Relaxed structures: Fm-3m LiBr(110) on P-62m CaP(10-10)

2 cells of LiBr(110) on 1 of CaP(10-10), with [001] along [0001]; the film is strained by +4.8% and −0.9% in the plane and −1.0% along its normal. The learned potential PET-MAD placed the film on the substrate, for up to three pairs of terminations. DFT then relaxed up to 6 Å on each side of the interface, with the rest of the substrate held and the rest of the film rigid, and the same atoms of each slab alone.

The interface (20 Br, 24 Ca, 20 Li and 24 P atoms), relaxed in r2SCAN+rVV10:
88
Lattice="5.7042 0 0 0 7.626 0 0 0 57.6" pbc="T T F"
Ca 2.852 5.466 6.936
P 1.105 7.566 6.97
P 4.591 7.575 6.969
Ca 0.001 2.434 7.212
Ca 2.852 1.046 9.104
P 1.726 3.79 9.056
P 3.979 3.786 9.053
Ca 5.702 6.144 9.172
Ca 0 2.622 11.166
P 1.147 0 11.316
P 4.557 0 11.316
Ca 2.852 5.176 11.476
Ca 2.852 1.363 13.358
P 1.147 3.813 13.518
P 4.557 3.813 13.518
Ca 0 6.451 13.685
P 1.734 0 15.719
P 3.97 0 15.719
Ca 0 2.349 15.719
Ca 2.852 4.9 15.719
Ca 0 6.451 17.754
P 1.147 3.813 17.921
P 4.557 3.813 17.921
Ca 2.852 1.363 18.08
Ca 2.852 5.176 19.963
P 1.147 0 20.122
P 4.557 0 20.122
Ca 0 2.638 20.289
Ca 2.852 1.087 22.323
P 1.734 3.813 22.323
P 3.97 3.813 22.323
Ca 0 6.162 22.323
Ca 0 2.638 24.358
P 1.147 0 24.525
P 4.557 0 24.525
Ca 2.852 5.176 24.684
Ca 2.85 1.363 26.566
P 1.165 3.82 26.658
P 4.565 3.83 26.698
Ca 0.014 6.455 26.907
Ca 5.687 2.345 28.832
Ca 2.891 4.919 28.858
P 1.735 0.032 28.959
P 3.978 0.002 29.031
P 1.175 3.899 30.745
Ca 0.061 6.377 30.977
Ca 2.769 1.611 31.227
P 4.699 3.701 31.209
Li 2.793 4.74 32.422
Br 2.093 7.029 33.072
Li 5.153 3.084 33.753
Br 2.098 2.925 33.977
Br 4.959 1.083 35.523
Br 4.955 4.916 35.518
Li 1.976 1.022 35.65
Li 1.883 4.755 35.784
Li 4.881 2.949 37.374
Br 2.104 6.749 37.403
Li 4.908 6.799 37.378
Br 2.094 2.924 37.566
Li 2.088 1.028 39.371
Br 4.941 1.028 39.371
Li 2.088 4.841 39.371
Br 4.941 4.841 39.371
Br 2.088 2.935 41.276
Li 4.941 2.935 41.276
Br 2.088 6.748 41.276
Li 4.941 6.748 41.276
Li 2.088 1.028 43.182
Br 4.941 1.028 43.182
Li 2.088 4.841 43.182
Br 4.941 4.841 43.182
Br 2.088 2.935 45.087
Li 4.941 2.935 45.087
Br 2.088 6.748 45.087
Li 4.941 6.748 45.087
Li 2.072 1.033 46.9
Li 2.072 4.846 46.9
Br 4.939 1.024 46.975
Br 4.939 4.837 46.975
Br 2.083 2.937 48.845
Br 2.083 6.75 48.845
Li 4.946 2.942 49.047
Li 4.946 6.755 49.047
Li 2.1 1.031 50.459
Li 2.1 4.844 50.459
Br 4.944 1.032 50.797
Br 4.944 4.845 50.797

The strained slab of Fm-3m LiBr(110) alone (20 Br and 20 Li atoms), relaxed in r2SCAN+rVV10:
40
Lattice="5.7042 0 0 0 7.626 0 0 0 30.24" pbc="T T F"
Br 2.113 2.934 6.55
Br 2.1 6.75 6.552
Li 4.57 2.936 6.938
Li 5.328 6.747 6.929
Li 2.089 1.032 8.315
Li 2.103 4.845 8.311
Br 4.968 1.029 8.504
Br 4.963 4.843 8.503
Br 2.119 2.934 10.376
Br 2.097 6.747 10.377
Li 4.94 6.754 10.449
Li 4.983 2.941 10.454
Li 2.11 1.03 12.264
Br 4.962 1.03 12.264
Li 2.11 4.843 12.264
Br 4.962 4.843 12.264
Br 2.11 2.937 14.169
Li 4.962 2.937 14.169
Br 2.11 6.75 14.169
Li 4.962 6.75 14.169
Li 2.11 1.03 16.075
Br 4.962 1.03 16.075
Li 2.11 4.843 16.075
Br 4.962 4.843 16.075
Br 2.11 2.937 17.98
Li 4.962 2.937 17.98
Br 2.11 6.75 17.98
Li 4.962 6.75 17.98
Li 2.093 1.035 19.793
Li 2.093 4.848 19.793
Br 4.96 1.027 19.868
Br 4.96 4.84 19.868
Br 2.104 2.939 21.738
Br 2.104 6.752 21.738
Li 4.967 2.945 21.94
Li 4.967 6.758 21.94
Li 2.122 1.033 23.352
Li 2.122 4.846 23.352
Br 4.965 1.034 23.69
Br 4.965 4.847 23.69
